Relaxed structures from a DFT study of a free-standing (100) film of 2 cation layers cut from polar orthorhombic (Pca21) ZrO2; polar axis c, with 2 H2O taken up on each face per 26 Å² cell

They can include metastable forms, forms that only their symmetry keeps from distorting, and reference structures, such as a clean host or a free molecule. Many lattices were held, and may come from another functional. Learned potentials proposed many of the starting structures, and made any amorphous part.

A film (8 H, 12 O and 4 Zr atoms), relaxed in r2SCAN+rVV10:
24
Lattice="5.0622 0 0 0 5.0847 0 0 0 21.5" pbc="T T F"
H 4.987 2.627 6.982
H 2.659 0.309 7.318
O 0.099 3.523 7.288
H 4.277 3.958 7.486
O 2.981 4.855 8.048
O 2.37 2.278 8.364
H 1.124 1.25 8.507
O 0.37 0.621 8.673
Zr 1.387 3.784 9.227
Zr 3.66 1.297 9.587
O 4.693 3.122 10.034
O 2.332 5.083 10.573
O 2.332 2.54 10.928
O 4.693 0.579 11.467
Zr 3.66 3.839 11.914
Zr 1.387 1.242 12.274
O 0.37 3.164 12.827
H 1.123 3.793 12.993
O 2.37 4.82 13.137
O 2.981 2.313 13.453
H 4.277 1.417 14.014
O 0.098 0.982 14.212
H 2.659 2.852 14.182
H 4.986 0.086 14.518

A film (8 H, 12 O and 4 Zr atoms), relaxed in r2SCAN+rVV10:
24
Lattice="5.0622 0 0 0 5.0847 0 0 0 22" pbc="T T F"
H 0.36 3.584 7.008
H 2.646 0.403 7.824
O 5.03 3.338 7.85
H 4.21 3.911 7.982
O 2.937 4.841 8.477
O 2.34 2.268 8.834
H 1.058 1.236 8.94
O 0.353 0.574 9.163
Zr 1.37 3.77 9.719
Zr 3.647 1.294 10.035
O 4.672 3.113 10.502
O 2.336 5.078 11.037
O 2.319 2.536 11.398
O 4.688 0.573 11.936
Zr 3.651 3.837 12.383
Zr 1.376 1.238 12.745
O 0.361 3.159 13.294
H 1.114 3.788 13.463
O 2.359 4.814 13.605
O 2.973 2.308 13.923
H 4.267 1.415 14.484
O 0.089 0.98 14.684
H 2.651 2.847 14.653
H 4.977 0.084 14.992

A film (8 H, 12 O and 4 Zr atoms), relaxed in r2SCAN+rVV10:
24
Lattice="5.0622 0 0 0 5.0847 0 0 0 21.5" pbc="T T F"
H 4.993 2.632 6.986
H 2.646 0.202 7.27
O 0.09 3.539 7.272
H 4.263 3.96 7.484
O 2.969 4.821 8.047
H 1.558 1.562 8.348
O 2.302 2.248 8.309
O 0.374 0.596 8.754
Zr 1.316 3.887 9.245
Zr 3.758 1.247 9.594
O 4.649 3.121 10.017
O 2.349 0.007 10.583
O 2.303 2.548 10.92
O 4.687 0.57 11.466
Zr 3.618 3.826 11.916
Zr 1.384 1.253 12.268
O 0.342 3.161 12.817
H 1.087 3.798 12.985
O 2.349 4.821 13.14
O 2.955 2.314 13.46
H 4.268 1.416 14.02
O 0.091 0.986 14.211
H 2.629 2.855 14.186
H 4.983 0.088 14.514
